Relaxed structures from a DFT study of the asymmetric 101° grain boundary (-1 -2 0)/(0 2 1) in C49 ZrSi2

They can include metastable forms and reference structures, such as a clean host or a free molecule. Learned potentials proposed many of the starting structures, and made any amorphous part.

A form of the boundary (144 Si and 72 Zr atoms), relaxed in r2SCAN:
216
Lattice="7.3544 0 0.0002 0 16.5851 -0.0128 -1.8285 6.5958 29.9422" pbc="T T T"
Zr 2.757 10.604 0.137
Zr 6.434 10.604 0.137
Si 0.918 3.052 0.459
Si 4.596 3.052 0.459
Si 2.758 7.894 0.847
Si 6.435 7.894 0.847
Si 0.919 16.168 0.83
Si 4.597 16.168 0.83
Si 2.759 4.428 1.132
Si 6.436 4.428 1.132
Zr 0.922 13.437 1.551
Zr 4.599 13.437 1.551
Zr 2.757 1.503 1.751
Zr 6.434 1.503 1.751
Si 0.92 10.478 2.143
Si 4.597 10.478 2.143
Si 0.92 7.079 2.493
Si 4.597 7.079 2.493
Si 2.759 15.364 2.505
Si 6.436 15.364 2.505
Si 2.76 11.87 2.809
Si 6.437 11.87 2.809
Zr 0.921 4.334 3.124
Zr 4.598 4.334 3.124
Zr 2.758 8.981 3.503
Zr 6.435 8.981 3.503
Si 0.92 1.358 3.747
Si 4.597 1.359 3.747
Si 2.759 6.252 4.134
Si 6.436 6.252 4.134
Si 0.92 14.578 4.132
Si 4.597 14.578 4.132
Si 2.759 2.762 4.364
Si 6.437 2.762 4.364
Zr 0.922 11.761 4.793
Zr 4.599 11.761 4.793
Zr 2.758 16.484 5.154
Zr 6.435 16.484 5.154
Si 0.921 8.933 5.603
Si 4.599 8.933 5.603
Si 0.922 5.408 5.727
Si 4.599 5.408 5.727
Si 2.76 13.725 5.767
Si 6.437 13.725 5.767
Zr 0.921 2.732 6.272
Zr 4.598 2.733 6.272
Si 2.76 10.341 6.283
Si 6.437 10.341 6.283
Zr 2.759 7.286 6.818
Zr 6.436 7.286 6.818
Si 0.922 12.915 7.199
Si 4.599 12.915 7.199
Si 0.922 16.699 7.232
Si 4.599 16.699 7.232
Si 2.759 4.516 7.367
Si 6.436 4.516 7.367
Zr 0.923 10.184 8.326
Zr 4.6 10.184 8.326
Zr 2.761 14.799 8.328
Zr 6.438 14.799 8.328
Zr 2.762 18.308 8.629
Zr 6.439 18.308 8.629
Si 0.923 6.748 8.885
Si 4.601 6.748 8.885
Si 0.919 3.862 9.02
Si 4.596 3.862 9.021
Si 2.762 8.222 9.387
Si 6.439 8.223 9.387
Si 0.922 12.921 9.453
Si 4.599 12.921 9.453
Si 0.924 16.314 9.584
Si 4.601 16.314 9.584
Si 2.762 10.377 10.398
Si 6.439 10.378 10.397
Si 0.925 18.458 10.592
Si 4.602 18.457 10.593
Si 0.926 5.384 10.925
Si 4.603 5.384 10.925
Si 2.762 13.695 10.891
Si 6.439 13.695 10.892
Zr 0.926 8.183 11.477
Zr 4.603 8.183 11.477
Zr 2.763 16.401 11.63
Zr 6.44 16.401 11.63
Zr 2.765 3.461 11.83
Zr 6.442 3.461 11.83
Zr 0.924 11.767 11.86
Zr 4.602 11.767 11.86
Si 2.764 6.226 12.415
Si 6.441 6.226 12.415
Si 0.924 14.512 12.595
Si 4.601 14.512 12.595
Si 2.764 9.706 12.761
Si 6.441 9.706 12.761
Si 0.925 17.913 12.917
Si 4.602 17.912 12.917
Si 0.926 3.539 13.804
Si 4.603 3.538 13.804
Si 2.763 11.874 13.826
Si 6.44 11.874 13.826
Si 0.924 7.048 14.098
Si 4.602 7.048 14.098
Si 2.763 15.299 14.215
Si 6.44 15.299 14.215
Zr 0.925 9.77 14.784
Zr 4.602 9.77 14.784
Zr 2.763 18.043 14.907
Zr 6.44 18.043 14.907
Zr -0.913 5.114 15.04
Zr 2.764 5.114 15.04
Zr 0.924 13.388 15.164
Zr 4.602 13.388 15.163
Si -0.913 7.859 15.732
Si 2.764 7.859 15.732
Si 0.925 16.109 15.849
Si 4.602 16.11 15.849
Si -0.914 11.284 16.121
Si 2.764 11.284 16.121
Si 0.924 19.62 16.143
Si 4.601 19.619 16.144
Si 0.925 5.245 17.03
Si 4.602 5.245 17.031
Si -0.915 13.452 17.186
Si 2.763 13.452 17.186
Si 0.926 8.645 17.352
Si 4.603 8.646 17.352
Si -0.915 16.932 17.532
Si 2.762 16.932 17.532
Zr 0.925 11.39 18.087
Zr 4.602 11.39 18.087
Zr -0.915 19.697 18.118
Zr 2.762 19.697 18.118
Zr -0.913 6.757 18.317
Zr 2.764 6.757 18.317
Zr 0.924 14.975 18.47
Zr 4.601 14.975 18.47
Si 0.924 17.773 19.022
Si 4.601 17.774 19.022
Si -0.912 9.463 19.056
Si 2.765 9.463 19.056
Si 0.924 4.7 19.355
Si 4.602 4.7 19.355
Si -0.913 12.78 19.55
Si 2.765 12.78 19.55
Si 0.926 6.844 20.363
Si 4.603 6.844 20.363
Si 0.927 10.237 20.494
Si 4.604 10.236 20.494
Si -0.913 14.935 20.56
Si 2.765 14.935 20.56
Si 0.93 19.296 20.927
Si 4.607 19.296 20.927
Si 0.926 16.41 21.062
Si 4.604 16.41 21.062
Zr -0.912 4.85 21.319
Zr 2.765 4.85 21.319
Zr -0.912 8.359 21.619
Zr 2.765 8.359 21.619
Zr 0.927 12.973 21.621
Zr 4.604 12.973 21.621
Si -0.909 18.641 22.58
Si 2.768 18.641 22.58
Si 0.928 6.459 22.715
Si 4.605 6.459 22.715
Si 0.928 10.243 22.748
Si 4.605 10.243 22.748
Zr -0.91 15.872 23.13
Zr 2.767 15.872 23.13
Si -0.911 12.816 23.664
Si 2.766 12.817 23.664
Zr 0.928 20.425 23.675
Zr 4.606 20.425 23.675
Si -0.911 9.433 24.18
Si 2.767 9.433 24.18
Si 0.928 17.75 24.22
Si 4.605 17.75 24.22
Si 0.928 14.225 24.344
Si 4.605 14.225 24.344
Zr -0.908 6.674 24.793
Zr 2.769 6.674 24.793
Zr 0.928 11.396 25.154
Zr 4.605 11.396 25.154
Si -0.91 20.396 25.583
Si 2.767 20.396 25.583
Si 0.929 8.58 25.815
Si 4.606 8.58 25.815
Si -0.91 16.906 25.814
Si 2.768 16.906 25.814
Si 0.93 21.799 26.2
Si 4.607 21.799 26.2
Zr -0.909 14.177 26.444
Zr 2.769 14.177 26.444
Zr 0.929 18.824 26.824
Zr 4.606 18.824 26.824
Si -0.911 11.288 27.138
Si 2.767 11.288 27.138
Si -0.91 7.793 27.442
Si 2.768 7.793 27.442
Si 0.93 16.079 27.454
Si 4.607 16.079 27.454
Si 0.93 12.68 27.804
Si 4.607 12.68 27.804
Zr -0.907 21.655 28.197
Zr 2.77 21.655 28.197
Zr 0.927 9.721 28.397
Zr 4.605 9.721 28.397
Si -0.909 18.73 28.815
Si 2.768 18.73 28.815
Si 0.93 6.99 29.117
Si 4.607 6.99 29.117
Si -0.908 15.264 29.101
Si 2.769 15.264 29.101
Si 0.931 20.106 29.488
Si 4.608 20.106 29.488
Zr -0.908 12.554 29.811
Zr 2.77 12.554 29.811

A form of the boundary (144 Si and 72 Zr atoms), relaxed in r2SCAN:
216
Lattice="7.3544 0 -0.0003 0 16.5851 0.0192 -1.8288 6.7934 30.0677" pbc="T T T"
Zr 2.757 10.603 0.143
Zr 6.434 10.603 0.143
Si 0.918 3.064 0.441
Si 4.595 3.064 0.441
Si 2.758 7.9 0.845
Si 6.436 7.9 0.845
Si 0.919 16.166 0.835
Si 4.596 16.166 0.835
Si 2.758 4.433 1.121
Si 6.435 4.433 1.121
Zr 0.921 13.434 1.568
Zr 4.599 13.434 1.568
Zr 2.757 1.505 1.718
Zr 6.434 1.505 1.718
Si 0.919 10.483 2.166
Si 4.596 10.483 2.166
Si 0.918 7.081 2.521
Si 4.596 7.08 2.521
Si 2.759 15.365 2.509
Si 6.437 15.364 2.509
Si 2.759 11.874 2.841
Si 6.436 11.874 2.841
Zr 0.92 4.345 3.11
Zr 4.597 4.345 3.11
Zr 2.757 8.992 3.534
Zr 6.434 8.992 3.534
Si 0.919 1.326 3.68
Si 4.596 1.327 3.68
Si 2.758 6.27 4.127
Si 6.435 6.27 4.127
Si 0.919 14.593 4.143
Si 4.596 14.593 4.143
Si 2.759 2.73 4.285
Si 6.436 2.73 4.285
Zr 0.921 11.778 4.83
Zr 4.599 11.778 4.83
Zr 2.758 16.49 5.15
Zr 6.435 16.49 5.15
Si 0.92 8.939 5.664
Si 4.597 8.939 5.664
Si 0.918 5.367 5.794
Si 4.595 5.367 5.794
Si 2.759 13.76 5.803
Si 6.436 13.76 5.803
Zr 0.92 2.659 6.145
Zr 4.597 2.659 6.144
Si 2.758 10.365 6.319
Si 6.436 10.365 6.319
Zr 2.758 7.27 6.891
Zr 6.435 7.27 6.891
Si 2.757 4.369 7.133
Si 6.434 4.369 7.133
Si 0.921 12.98 7.233
Si 4.599 12.98 7.233
Si 0.921 16.779 7.269
Si 4.598 16.779 7.269
Zr 0.922 10.329 8.359
Zr 4.599 10.329 8.359
Zr 2.761 14.893 8.354
Zr 6.438 14.893 8.354
Zr 2.761 18.462 8.617
Zr 6.438 18.462 8.617
Si 0.919 6.819 9.03
Si 4.597 6.819 9.03
Si 2.765 4.777 9.412
Si 6.441 4.777 9.412
Si 2.76 8.368 9.427
Si 6.437 8.368 9.427
Si 0.922 13.039 9.493
Si 4.6 13.039 9.493
Si 0.923 16.476 9.606
Si 4.6 16.476 9.606
Si 2.763 10.496 10.444
Si 6.44 10.496 10.444
Si 0.923 18.687 10.555
Si 4.6 18.687 10.555
Si 2.761 13.825 10.934
Si 6.439 13.825 10.934
Si 0.927 5.504 10.986
Si 4.604 5.504 10.987
Zr 0.925 8.305 11.544
Zr 4.602 8.305 11.544
Zr 2.761 16.548 11.637
Zr 6.438 16.548 11.637
Zr 2.763 3.626 11.899
Zr 6.44 3.626 11.898
Zr 0.924 11.893 11.908
Zr 4.602 11.893 11.908
Si 2.762 6.406 12.588
Si 6.44 6.406 12.588
Si 0.923 14.648 12.618
Si 4.6 14.648 12.618
Si 2.763 9.834 12.829
Si 6.44 9.834 12.829
Si 0.924 18.099 12.893
Si 4.601 18.099 12.893
Si 0.924 3.694 13.877
Si 4.601 3.694 13.877
Si 2.762 11.996 13.876
Si 6.44 11.996 13.876
Si 0.923 7.178 14.181
Si 4.601 7.178 14.181
Si 2.762 15.424 14.218
Si 6.439 15.424 14.218
Zr 0.924 9.898 14.863
Zr 4.601 9.898 14.863
Zr 2.762 18.164 14.906
Zr 6.44 18.164 14.906
Zr -0.915 5.249 15.154
Zr 2.762 5.249 15.154
Zr 0.923 13.515 15.197
Zr 4.601 13.515 15.197
Si -0.915 7.989 15.842
Si 2.762 7.989 15.842
Si 0.924 16.235 15.878
Si 4.601 16.235 15.879
Si -0.915 11.417 16.184
Si 2.762 11.417 16.184
Si 0.923 19.72 16.182
Si 4.6 19.719 16.183
Si 0.923 5.315 17.167
Si 4.601 5.315 17.167
Si -0.916 13.579 17.231
Si 2.762 13.579 17.231
Si 0.924 8.766 17.442
Si 4.601 8.765 17.442
Si -0.915 17.008 17.472
Si 2.762 17.008 17.472
Zr 0.923 11.52 18.152
Zr 4.6 11.52 18.152
Zr -0.915 19.788 18.161
Zr 2.762 19.788 18.161
Zr -0.914 6.865 18.423
Zr 2.763 6.865 18.423
Zr 0.923 15.109 18.516
Zr 4.6 15.109 18.516
Si -0.914 9.588 19.126
Si 2.763 9.588 19.126
Si 0.921 17.91 19.073
Si 4.598 17.91 19.074
Si 0.924 4.726 19.505
Si 4.601 4.726 19.505
Si -0.915 12.917 19.616
Si 2.762 12.917 19.616
Si 0.924 6.938 20.454
Si 4.601 6.938 20.454
Si 0.925 10.374 20.567
Si 4.602 10.375 20.567
Si -0.913 15.046 20.633
Si 2.764 15.046 20.633
Si -0.917 18.636 20.648
Si 2.759 18.636 20.648
Si 0.928 16.595 21.03
Si 4.605 16.594 21.029
Zr -0.914 4.951 21.443
Zr 2.763 4.951 21.443
Zr -0.914 8.52 21.706
Zr 2.764 8.52 21.706
Zr 0.926 13.084 21.701
Zr 4.603 13.085 21.701
Si 0.926 6.634 22.791
Si 4.603 6.634 22.791
Si 0.926 10.433 22.826
Si 4.603 10.433 22.826
Si -0.909 19.045 22.927
Si 2.768 19.045 22.927
Zr -0.91 16.144 23.169
Zr 2.767 16.144 23.169
Si -0.912 13.048 23.741
Si 2.766 13.048 23.741
Zr 0.927 20.755 23.915
Zr 4.604 20.755 23.915
Si -0.912 9.654 24.256
Si 2.765 9.654 24.256
Si 0.929 18.046 24.265
Si 4.606 18.046 24.265
Si 0.927 14.475 24.396
Si 4.604 14.475 24.396
Zr -0.911 6.924 24.909
Zr 2.767 6.924 24.909
Zr 0.926 11.636 25.23
Zr 4.603 11.636 25.23
Si -0.912 20.684 25.774
Si 2.766 20.684 25.774
Si 0.928 8.821 25.917
Si 4.605 8.82 25.917
Si -0.911 17.143 25.932
Si 2.766 17.143 25.932
Si 0.928 22.087 26.379
Si 4.605 22.087 26.379
Zr -0.91 14.421 26.525
Zr 2.767 14.421 26.525
Zr 0.927 19.069 26.949
Zr 4.605 19.069 26.949
Si -0.912 11.54 27.219
Si 2.765 11.54 27.219
Si 0.929 16.333 27.539
Si 4.606 16.333 27.539
Si -0.912 8.049 27.551
Si 2.765 8.049 27.551
Si 0.928 12.93 27.894
Si 4.605 12.93 27.894
Zr -0.91 21.909 28.342
Zr 2.767 21.909 28.342
Zr 0.926 9.979 28.492
Zr 4.603 9.979 28.492
Si -0.911 18.98 28.938
Si 2.766 18.98 28.938
Si 0.929 7.247 29.225
Si 4.606 7.247 29.225
Si -0.911 15.514 29.214
Si 2.766 15.514 29.214
Si 0.929 20.349 29.619
Si 4.606 20.349 29.619
Zr -0.91 12.81 29.917
Zr 2.767 12.81 29.917

A form of the boundary (148 Si and 74 Zr atoms), relaxed in r2SCAN:
222
Lattice="7.3544 0 -0.0003 0 16.5851 -0.0095 1.8458 -1.9165 31.0667" pbc="T T T"
Si 2.76 12.464 0.01
Si 6.432 12.456 0.008
Si 0.92 0.688 0.346
Si 4.596 0.691 0.347
Zr 2.761 9.708 0.703
Zr 6.433 9.707 0.705
Zr 0.918 14.382 0.997
Zr 4.597 14.384 0.996
Si 2.762 6.764 1.293
Si 6.432 6.765 1.292
Si 2.756 3.294 1.646
Si 6.437 3.293 1.645
Si 0.92 11.676 1.619
Si 4.597 11.675 1.617
Si 0.919 8.127 2.002
Si 4.598 8.129 2.008
Zr 2.76 0.562 2.358
Zr 6.435 0.56 2.357
Zr 0.92 5.232 2.589
Zr 4.597 5.225 2.567
Si 2.761 14.3 3.037
Si 6.433 14.301 3.038
Si 2.731 10.856 3.247
Si 6.463 10.855 3.247
Si 0.92 2.511 3.254
Si 4.598 2.514 3.258
Si 0.92 15.658 3.772
Si 4.597 15.655 3.778
Zr 2.749 8.033 3.997
Zr 6.449 8.034 3.998
Zr 4.596 12.735 4.291
Zr 0.921 12.757 4.285
Si 2.785 5.247 4.632
Si 6.41 5.248 4.633
Si 4.599 10.012 4.591
Si 0.922 10.037 4.653
Si 2.761 1.661 4.954
Si 6.434 1.661 4.954
Si 0.921 6.364 5.552
Si 4.596 6.509 5.609
Zr 0.92 3.622 5.835
Zr 2.756 15.494 5.76
Zr 6.439 15.495 5.76
Zr 4.598 3.645 5.851
Si 0.921 0.982 6.429
Si 4.598 0.993 6.429
Si 3.462 8.902 6.497
Si 5.743 8.923 6.5
Si 2.76 12.835 6.637
Si 6.439 12.836 6.636
Si 4.601 11.238 6.686
Si 0.922 11.296 6.674
Zr 0.924 8.609 6.913
Si 2.752 4.073 7.817
Si 6.444 4.075 7.816
Si 0.922 16.054 8.179
Si 4.598 16.059 8.173
Si 2.841 7.68 8.46
Si 6.358 7.681 8.455
Zr 2.773 10.636 8.751
Zr 6.426 10.637 8.752
Zr 0.92 2.241 8.959
Zr 4.598 2.248 8.959
Zr 0.922 5.803 9.039
Zr 4.6 5.75 9.097
Zr 2.763 14.206 9.083
Zr 6.436 14.206 9.084
Si 2.763 0.333 9.781
Si 6.434 0.333 9.781
Si 0.921 8.659 9.78
Si 4.6 8.673 9.806
Si 0.922 12.254 9.865
Si 4.599 12.252 9.877
Si 2.753 3.779 10.153
Si 6.445 3.778 10.152
Si 2.758 5.971 11.078
Si 6.441 5.971 11.078
Si 0.922 14.282 11.056
Si 4.598 14.283 11.06
Si 2.756 9.496 11.423
Si 6.442 9.497 11.424
Si 0.923 1.125 11.471
Si 4.6 1.127 11.469
Zr 2.762 12.209 12.045
Zr 6.437 12.209 12.044
Zr 0.921 3.875 12.16
Zr 4.599 3.877 12.158
Zr 0.923 7.533 12.349
Zr 4.6 7.534 12.363
Zr 2.761 15.793 12.392
Zr 6.438 15.793 12.392
Si 0.923 10.293 13.026
Si 4.599 10.295 13.036
Si 2.761 1.951 13.1
Si 6.438 1.951 13.099
Si 2.759 5.432 13.417
Si 6.439 5.432 13.417
Si 0.922 13.711 13.379
Si 4.6 13.709 13.381
Si 0.922 -0.688 14.376
Si 4.599 -0.689 14.377
Si 2.757 7.608 14.369
Si 6.442 7.609 14.369
Si 0.921 2.75 14.743
Si 4.599 2.752 14.74
Si 2.761 11.085 14.668
Si 6.436 11.085 14.669
Zr 0.922 5.493 15.435
Zr 4.6 5.494 15.431
Zr 2.762 13.816 15.377
Zr 6.439 13.816 15.377
Zr 4.599 9.157 15.635
Zr 8.277 9.158 15.631
Zr 2.76 0.835 15.688
Zr 6.437 0.835 15.689
Si 4.6 11.899 16.325
Si 8.277 11.901 16.323
Si 2.763 3.566 16.397
Si 6.438 3.566 16.397
Si 2.757 7.042 16.697
Si 6.441 7.043 16.696
Si 4.6 15.34 16.689
Si 8.277 15.339 16.689
Si 2.76 9.219 17.648
Si 6.44 9.219 17.649
Si 4.599 0.942 17.685
Si 8.277 0.94 17.687
Si 4.6 4.356 18.029
Si 8.276 4.358 18.04
Si 2.761 12.7 17.966
Si 6.438 12.7 17.966
Zr 2.761 -1.142 18.674
Zr 6.438 -1.142 18.673
Zr 4.599 7.117 18.703
Zr 8.276 7.118 18.717
Zr 4.6 10.774 18.907
Zr 8.278 10.776 18.905
Zr 2.762 2.442 19.021
Zr 6.437 2.442 19.021
Si 2.757 5.154 19.642
Si 6.443 5.155 19.642
Si 4.599 13.523 19.596
Si 8.276 13.525 19.595
Si 4.601 0.368 20.006
Si 8.277 0.369 20.009
Si 2.758 8.68 19.988
Si 6.441 8.68 19.988
Si 2.754 10.872 20.913
Si 6.445 10.872 20.913
Si 4.599 2.399 21.189
Si 8.277 2.397 21.201
Si 4.599 5.978 21.259
Si 8.278 5.991 21.286
Si 2.764 14.318 21.285
Si 6.436 14.318 21.285
Zr 2.763 0.444 21.982
Zr 6.436 0.445 21.982
Zr 8.276 8.848 22.026
Zr 4.599 8.901 21.968
Zr 4.601 12.403 22.107
Zr 8.278 12.41 22.106
Zr 2.773 4.014 22.314
Zr 6.426 4.014 22.314
Si 2.841 6.97 22.61
Si 6.358 6.971 22.606
Si 4.6 -1.408 22.892
Si 8.277 -1.403 22.887
Si 2.754 10.576 23.25
Si 6.446 10.578 23.248
Zr 8.275 6.042 24.152
Si 2.76 1.815 24.43
Si 6.439 1.816 24.429
Si 4.598 3.413 24.38
Si 8.276 3.355 24.392
Si 3.456 5.728 24.566
Si 5.736 5.749 24.569
Si 4.601 13.658 24.637
Si 8.277 13.668 24.636
Zr 4.601 11.006 25.215
Zr 8.279 11.029 25.231
Zr 2.759 -0.844 25.306
Zr 6.443 -0.843 25.306
Si 4.602 8.142 25.456
Si 8.278 8.287 25.514
Si 2.765 12.99 26.112
Si 6.438 12.99 26.111
Si 8.277 4.614 26.413
Si 2.789 9.403 26.433
Si 6.414 9.404 26.434
Si 4.6 4.639 26.475
Zr 4.602 1.916 26.775
Zr 8.278 1.894 26.781
Zr 2.75 6.617 27.068
Zr 6.45 6.618 27.069
Si 4.602 -1.004 27.288
Si 8.279 -1.007 27.294
Si 2.736 3.795 27.819
Si 6.468 3.795 27.819
Si 4.6 12.137 27.808
Si 8.279 12.139 27.811
Si 2.766 0.35 28.027
Si 6.437 0.35 28.028
Zr 4.602 9.426 28.498
Zr 8.279 9.418 28.477
Zr 2.764 14.091 28.708
Zr 6.439 14.089 28.708
Si 4.601 6.522 29.058
Si 8.279 6.524 29.063
Si 4.602 2.976 29.449
Si 8.279 2.975 29.447
Si 2.762 11.358 29.421
Si 6.442 11.357 29.419
Si 2.767 7.886 29.774
Si 6.436 7.887 29.772
Zr 4.602 0.267 30.069
Zr 8.28 0.269 30.069
Zr 2.765 4.944 30.36
Zr 6.438 4.943 30.362
Si 4.603 13.96 30.719
Si 8.279 13.963 30.719
Si 2.767 2.194 31.058
Si 6.439 2.187 31.056

A form of the boundary (144 Si and 72 Zr atoms), relaxed in r2SCAN:
216
Lattice="7.3544 0 -0.0034 0 16.5851 0.0084 -1.809 6.7668 30.0508" pbc="T T T"
Zr 2.757 10.604 0.139
Zr 6.434 10.604 0.14
Si 0.918 3.057 0.448
Si 4.596 3.061 0.45
Si 2.762 7.898 0.843
Si 6.439 7.898 0.847
Si 0.918 16.166 0.836
Si 4.596 16.166 0.831
Si 2.758 4.43 1.126
Si 6.437 4.43 1.127
Zr 0.919 13.435 1.56
Zr 4.598 13.435 1.56
Zr 2.755 1.505 1.731
Zr 6.431 1.502 1.729
Si 0.92 10.482 2.156
Si 4.597 10.484 2.157
Si 0.92 7.079 2.512
Si 4.594 7.079 2.513
Si 2.756 15.363 2.505
Si 6.434 15.364 2.507
Si 2.759 11.874 2.83
Si 6.436 11.873 2.831
Zr 0.923 4.34 3.115
Zr 4.599 4.344 3.118
Zr 2.761 8.99 3.518
Zr 6.438 8.99 3.521
Si 0.917 1.337 3.701
Si 4.592 1.337 3.705
Si 2.762 6.263 4.133
Si 6.446 6.272 4.119
Si 0.914 14.584 4.139
Si 4.593 14.586 4.138
Si 2.759 2.738 4.325
Si 6.438 2.737 4.303
Zr 0.92 11.77 4.818
Zr 4.599 11.773 4.819
Zr 2.748 16.48 5.146
Zr 6.425 16.483 5.152
Si 0.926 8.939 5.639
Si 4.603 8.939 5.64
Si 0.886 5.366 5.794
Si 4.606 5.401 5.764
Si 2.753 13.743 5.788
Si 6.432 13.746 5.792
Zr 0.897 2.675 6.182
Zr 4.619 2.68 6.184
Si 2.763 10.354 6.307
Si 6.441 10.357 6.311
Zr 2.766 7.292 6.846
Zr 6.448 7.284 6.873
Si 2.787 4.42 7.086
Si 0.914 12.952 7.225
Si 4.594 12.957 7.222
Si 4.552 16.751 7.25
Si 6.404 4.454 7.278
Si 0.924 16.733 7.252
Zr 2.76 14.855 8.347
Zr 6.424 14.856 8.344
Zr 0.927 10.248 8.356
Zr 4.605 10.28 8.359
Zr 6.416 18.306 8.6
Zr 2.698 18.485 8.648
Si 4.644 6.777 8.986
Si 0.951 6.885 8.986
Si 0.419 3.927 9.165
Si 2.752 4.694 9.391
Si 2.813 8.314 9.427
Si 6.431 8.326 9.437
Si 0.916 12.997 9.483
Si 4.599 12.995 9.483
Si 0.92 16.388 9.595
Si 4.572 16.421 9.607
Si 2.764 10.462 10.435
Si 6.44 10.475 10.435
Si 4.603 18.644 10.54
Si 0.903 18.511 10.63
Si 2.76 13.783 10.925
Si 6.434 13.787 10.925
Si 0.923 5.521 11.014
Si 4.635 5.489 10.973
Zr 0.937 8.291 11.546
Zr 4.611 8.295 11.552
Zr 2.769 16.502 11.644
Zr 6.433 16.51 11.633
Zr 6.475 3.605 11.845
Zr 2.761 3.588 11.887
Zr 0.926 11.861 11.9
Zr 4.603 11.861 11.902
Si 2.799 6.365 12.535
Si 6.437 6.374 12.546
Si 0.919 14.611 12.616
Si 4.597 14.613 12.615
Si 2.768 9.812 12.822
Si 6.449 9.816 12.823
Si 4.608 18.076 12.88
Si 0.925 18.015 12.95
Si 0.921 3.645 13.863
Si 4.611 3.666 13.855
Si 2.763 11.973 13.87
Si 6.443 11.975 13.87
Si 0.935 7.157 14.177
Si 4.608 7.161 14.176
Si 2.764 15.4 14.228
Si 6.435 15.398 14.22
Zr 0.931 9.879 14.856
Zr 4.608 9.875 14.855
Zr 2.764 18.144 14.922
Zr 6.438 18.14 14.918
Zr -0.906 5.227 15.128
Zr 2.767 5.224 15.125
Zr 0.923 13.492 15.192
Zr 4.601 13.488 15.191
Si -0.903 7.969 15.826
Si 2.768 7.967 15.818
Si 0.923 16.206 15.87
Si 4.596 16.21 15.87
Si -0.911 11.392 16.176
Si 2.768 11.394 16.176
Si 0.921 19.701 16.192
Si 4.61 19.722 16.183
Si 4.607 5.352 17.096
Si 0.924 5.291 17.166
Si -0.917 13.551 17.223
Si 2.763 13.556 17.224
Si 0.935 8.754 17.432
Si 4.612 8.756 17.43
Si -0.905 16.993 17.5
Si 2.733 17.002 17.511
Zr 0.929 11.507 18.145
Zr 4.605 11.506 18.147
Zr -0.944 19.762 18.202
Zr 2.77 19.779 18.159
Zr -0.901 6.858 18.413
Zr 2.763 6.865 18.403
Zr 0.921 15.073 18.494
Zr 4.595 15.076 18.501
Si 4.608 17.846 19.033
Si -0.903 9.58 19.121
Si 2.771 9.584 19.121
Si 0.897 17.878 19.074
Si 4.628 4.856 19.417
Si 0.928 4.723 19.507
Si -0.908 12.893 19.611
Si 2.768 12.906 19.612
Si 0.959 6.946 20.439
Si 4.612 6.979 20.452
Si 0.932 10.372 20.563
Si 4.615 10.37 20.564
Si -0.899 15.041 20.61
Si 2.719 15.053 20.619
Si 2.78 18.673 20.655
Si 5.112 19.44 20.881
Si 4.581 16.482 21.06
Si 0.887 16.59 21.06
Zr 2.833 4.882 21.398
Zr -0.885 5.061 21.447
Zr -0.893 8.512 21.702
Zr 2.771 8.513 21.7
Zr 0.926 13.087 21.688
Zr 4.605 13.119 21.69
Si 0.98 6.616 22.797
Si 4.607 6.635 22.794
Si 0.937 10.41 22.824
Si 4.617 10.415 22.822
Si -0.872 18.913 22.768
Si 2.744 18.947 22.961
Zr -0.916 16.083 23.174
Zr 2.765 16.076 23.2
Si -0.91 13.01 23.735
Si 2.769 13.013 23.739
Zr 0.912 20.687 23.863
Zr 4.635 20.692 23.865
Si -0.901 9.622 24.255
Si 2.778 9.624 24.258
Si 0.926 17.966 24.283
Si 4.645 18.001 24.253
Si 0.928 14.428 24.406
Si 4.606 14.429 24.408
Zr -0.893 6.884 24.894
Zr 2.783 6.887 24.901
Zr 0.933 11.595 25.227
Zr 4.611 11.597 25.229
Si -0.906 20.63 25.744
Si 2.773 20.629 25.722
Si 0.939 8.781 25.908
Si 4.618 8.783 25.908
Si -0.915 17.095 25.927
Si 2.769 17.105 25.913
Si 0.939 22.031 26.341
Si 4.615 22.031 26.345
Zr -0.906 14.377 26.526
Zr 2.77 14.378 26.529
Zr 0.932 19.023 26.928
Zr 4.609 19.027 26.932
Si -0.905 11.494 27.215
Si 2.772 11.494 27.216
Si -0.902 8.004 27.539
Si 2.775 8.004 27.541
Si 0.937 16.288 27.533
Si 4.611 16.288 27.534
Si 0.935 12.883 27.89
Si 4.611 12.885 27.89
Zr -0.9 21.866 28.317
Zr 2.776 21.863 28.315
Zr 0.934 9.933 28.486
Zr 4.612 9.932 28.487
Si -0.906 18.937 28.92
Si 2.773 18.937 28.921
Si 0.936 7.201 29.216
Si 4.613 7.201 29.211
Si -0.907 15.469 29.2
Si 2.77 15.469 29.203
Si 0.936 20.306 29.596
Si 4.613 20.31 29.599
Zr -0.903 12.763 29.907
Zr 2.775 12.763 29.908
